Relaxed structures from a DFT study of gaseous Cr(PF3); name: (trifluorophosphine)chromium

They can include metastable forms and fragments. An ion may have rearranged or come apart. Learned potentials proposed many of the starting structures.

The neutral form of Cr(PF3) (1 Cr, 3 F and 1 P atoms, septet), relaxed in ωB97X-D3(BJ):
5
pbc="F F F"
Cr 0.723 -1.594 1.93
F -1.544 0.186 -0.383
P -0.017 0.057 -0.057
F 0.505 -0.23 -1.506
F 0.334 1.582 0.017

The cation of Cr(PF3) (1 Cr, 3 F and 1 P atoms, charge +1, sextet), relaxed in ωB97X-D3(BJ):
5
pbc="F F F"
Cr 0.683 -1.483 1.799
F -1.538 0.147 -0.343
P -0.027 0.059 -0.072
F 0.528 -0.265 -1.469
F 0.354 1.541 0.085

The anion of Cr(PF3) (1 Cr, 3 F and 1 P atoms, charge -1, sextet), relaxed in ωB97X-D3(BJ):
5
pbc="F F F"
Cr 0.534 -1.925 1.633
F -1.389 0.145 0.096
P 0.195 0.37 0.151
F 0.618 -0.393 -1.193
F 0.042 1.803 -0.687
